Relaxed surfaces of RuCdGd2 (Fm-3m)

Miller indices refer to the conventional cell with roughly a = 7.2 Å. A slab's termination, or an adsorbate's site, needn't be the most stable one. Unless it was free, the lattice is the bulk crystal's, which may come from another functional.

A (110) slab (4 Cd, 8 Gd and 4 Ru atoms, net moment 58 μB), relaxed in RPBE with the first 8 atoms held:
16
Lattice="5.1416 0 0 0 7.2713 0 0 0 23.0924" pbc="T T F"
Cd 2.571 0 10.261
Gd 0 1.818 10.261
Ru 2.571 3.636 10.261
Gd 0 5.453 10.261
Ru 0 0 12.832
Gd 2.571 1.818 12.832
Cd 0 3.636 12.832
Gd 2.571 5.453 12.832
Cd 0 3.636 7.405
Gd 2.571 1.774 7.734
Gd 2.571 5.497 7.734
Ru 0 0 8.186
Ru 2.571 3.636 14.906
Gd 0 1.862 15.358
Gd 0 5.41 15.358
Cd 2.571 0 15.687

A (110) slab (4 Cd, 8 Gd and 4 Ru atoms, net moment 58 μB), relaxed in RPBE with the first 8 atoms held:
16
Lattice="5.1416 0 0 0 7.2713 0 0 0 23.0924" pbc="T T F"
Cd 0 3.636 6.155
Gd 2.571 1.774 6.484
Gd 2.571 5.497 6.484
Ru 0 0 6.936
Cd 2.571 0 9.011
Gd 0 1.818 9.011
Ru 2.571 3.636 9.011
Gd 0 5.453 9.011
Gd 2.571 1.789 11.64
Cd 0 3.636 11.624
Gd 2.571 5.483 11.64
Ru 0 0 11.878
Ru 2.571 3.636 13.68
Gd 0 1.871 14.188
Gd 0 5.401 14.188
Cd 2.571 0 14.427

A (110) slab with CO added as an adsorbate (1 C, 8 Cd, 16 Gd, 1 O and 8 Ru atoms, net moment 115.4 μB), relaxed in RPBE with the first 16 atoms held:
34
Lattice="5.1416 7.2713 0 -5.1416 7.2713 0 0 0 23.0924" pbc="T T F"
Cd 0 3.636 6.155
Cd 0 10.907 6.155
Gd -2.571 5.497 6.484
Gd 2.571 5.497 6.484
Gd -2.571 9.045 6.484
Gd 2.571 9.045 6.484
Ru 0 0 6.936
Ru 0 7.271 6.936
Gd 0 1.818 9.011
Ru -2.571 3.636 9.011
Ru 2.571 3.636 9.011
Gd 0 5.453 9.011
Cd -2.571 7.271 9.011
Cd 2.571 7.271 9.011
Gd 0 9.089 9.011
Gd 0 12.725 9.011
Gd 2.571 5.399 11.631
Gd -2.571 5.629 11.633
Gd 2.571 8.912 11.634
Gd -2.571 9.144 11.634
Cd -0.124 3.635 11.653
Cd 0.124 10.906 11.653
Ru 0.002 0.003 11.884
Ru -0.002 7.274 11.884
Ru 2.571 3.647 13.72
Ru -2.571 3.638 13.888
Gd -0.077 1.869 14.227
Gd -0.076 5.407 14.222
Gd 0.077 9.14 14.227
Gd 0.076 12.678 14.222
Cd 2.571 7.1 14.413
Cd -2.571 7.442 14.413
C -2.571 3.64 15.745
O -2.571 3.638 16.936

A (110) slab with CO added as an adsorbate (1 C, 8 Cd, 16 Gd, 1 O and 8 Ru atoms, net moment 115.5 μB), relaxed in RPBE with the first 16 atoms held:
34
Lattice="5.1416 7.2713 0 -5.1416 7.2713 0 0 0 23.0924" pbc="T T F"
Cd 0 3.636 6.155
Cd 0 10.907 6.155
Gd -2.571 5.497 6.484
Gd 2.571 5.497 6.484
Gd -2.571 9.045 6.484
Gd 2.571 9.045 6.484
Ru 0 0 6.936
Ru 0 7.271 6.936
Gd 0 1.818 9.011
Ru -2.571 3.636 9.011
Ru 2.571 3.636 9.011
Gd 0 5.453 9.011
Cd -2.571 7.271 9.011
Cd 2.571 7.271 9.011
Gd 0 9.089 9.011
Gd 0 12.725 9.011
Gd 2.566 5.386 11.425
Gd -2.576 9.155 11.426
Cd -0.227 3.635 11.71
Ru -0.009 7.277 11.727
Ru 5.133 7.267 11.727
Cd 0.145 10.906 11.742
Gd -2.593 5.717 11.854
Gd 2.549 8.823 11.856
Ru 2.567 3.637 13.519
Ru -2.35 3.636 13.954
Gd 0.398 1.728 14.131
Gd 0.398 5.546 14.128
Gd -0.547 9.066 14.305
Gd -0.548 12.751 14.303
Cd -2.574 6.505 15.062
Cd 2.568 8.04 15.066
C 1.441 10.909 15.152
O 0.381 10.911 15.829

A (110) slab (8 Cd, 16 Gd and 8 Ru atoms, net moment 115.4 μB), relaxed in RPBE with the first 16 atoms held:
32
Lattice="5.1416 7.2713 0 -5.1416 7.2713 0 0 0 23.0924" pbc="T T F"
Cd 0 3.636 6.155
Cd 0 10.907 6.155
Gd -2.571 5.497 6.484
Gd 2.571 5.497 6.484
Gd -2.571 9.045 6.484
Gd 2.571 9.045 6.484
Ru 0 0 6.936
Ru 0 7.271 6.936
Gd 0 1.818 9.011
Ru -2.571 3.636 9.011
Ru 2.571 3.636 9.011
Gd 0 5.453 9.011
Cd -2.571 7.271 9.011
Cd 2.571 7.271 9.011
Gd 0 9.089 9.011
Gd 0 12.725 9.011
Gd 2.547 5.399 11.397
Gd -2.594 9.142 11.398
Cd -0.144 3.635 11.624
Ru -0.056 7.357 11.753
Cd 0.093 10.906 11.76
Ru -0.056 14.458 11.754
Gd -2.541 5.674 11.97
Gd 2.601 8.866 11.972
Ru -2.482 10.908 13.543
Ru -1.785 3.636 13.916
Gd 0.42 1.83 14.179
Gd 0.42 5.444 14.177
Gd -0.673 8.859 14.162
Gd -0.674 12.959 14.159
Cd -2.68 6.017 15.289
Cd 2.462 8.529 15.293
